Relaxed surfaces of VTa4AsB2 (I4/mcm)

Miller indices refer to the conventional cell with roughly a = 6.1 Å, c = 11.4 Å. A slab's termination, or an adsorbate's site, needn't be the most stable one. Unless it was free, the lattice is the bulk crystal's, which may come from another functional.

A (001) slab (4 As, 8 B, 16 Ta and 4 V atoms), relaxed in r2SCAN with the first 16 atoms held:
32
Lattice="6.118 0 0 0 6.118 0 0 0 25.0861" pbc="T T F"
V 0 0 10.324
B 2.311 0.748 10.324
B 5.37 2.311 10.324
V 3.059 3.059 10.324
B 0.748 3.807 10.324
B 3.807 5.37 10.324
Ta 4.084 1.025 11.887
Ta 1.025 2.034 11.887
Ta 5.093 4.084 11.887
Ta 2.034 5.093 11.887
As 0 0 13.199
As 3.059 3.059 13.199
Ta 2.034 1.025 14.511
Ta 5.093 2.034 14.511
Ta 1.025 4.084 14.511
Ta 4.084 5.093 14.511
As 0 0 7.515
As 3.059 3.059 7.515
Ta 4.139 1.08 8.805
Ta 1.08 1.979 8.805
Ta 5.038 4.139 8.805
Ta 1.979 5.038 8.805
V 0 0 16.074
B 3.777 0.718 16.092
B 0.718 2.341 16.092
V 3.059 3.059 16.074
B 5.4 3.777 16.092
B 2.341 5.4 16.092
Ta 1.992 1.067 17.605
Ta 5.051 1.992 17.605
Ta 1.067 4.126 17.605
Ta 4.126 5.051 17.605

A (001) slab (8 As, 16 B, 32 Ta and 8 V atoms), relaxed in r2SCAN:
64
Lattice="8.6522 0 0 0 8.6522 0 0 0 26.3978" pbc="T T F"
As 0 0 7.535
As 4.326 0 7.535
Ta 2.163 0.681 8.761
Ta 4.955 2.236 8.783
Ta 8.023 2.236 8.783
Ta 2.163 3.711 8.831
Ta 6.489 4.941 8.831
Ta 0.629 6.416 8.783
Ta 3.697 6.416 8.783
Ta 6.489 7.972 8.761
B 6.489 1.169 10.247
B 2.163 7.483 10.247
V 0 0 10.3
V 4.326 0 10.3
B 1.149 2.187 10.306
B 3.177 2.187 10.306
B 6.489 3.193 10.338
V 0 4.326 10.349
V 4.326 4.326 10.349
B 2.163 5.459 10.338
B 5.476 6.465 10.306
B 7.503 6.465 10.306
Ta 2.163 0.687 11.851
Ta 5.026 2.16 11.871
Ta 7.952 2.16 11.871
Ta 2.163 3.611 11.906
Ta 6.489 5.041 11.906
Ta 0.7 6.492 11.871
Ta 3.626 6.492 11.871
Ta 6.489 7.966 11.851
As 0 0 13.195
As 4.326 0 13.195
As 0 4.326 13.202
As 4.326 4.326 13.202
Ta 6.489 0.715 14.491
Ta 0.7 2.166 14.527
Ta 3.626 2.166 14.527
Ta 6.489 3.64 14.547
Ta 2.163 5.013 14.547
Ta 5.026 6.487 14.527
Ta 7.952 6.487 14.527
Ta 2.163 7.937 14.491
V 0 0 16.049
V 4.326 0 16.049
B 2.163 1.133 16.06
B 5.476 2.139 16.091
B 7.503 2.139 16.091
V 0 4.326 16.098
V 4.326 4.326 16.098
B 1.149 6.513 16.091
B 3.177 6.513 16.091
B 6.489 7.519 16.06
B 2.163 3.157 16.151
B 6.489 5.495 16.151
Ta 6.489 0.615 17.567
Ta 0.629 2.09 17.615
Ta 3.697 2.09 17.615
Ta 6.489 3.645 17.636
Ta 2.163 5.007 17.636
Ta 4.955 6.562 17.615
Ta 8.023 6.562 17.615
Ta 2.163 8.037 17.567
As 0 4.326 18.863
As 4.326 4.326 18.863
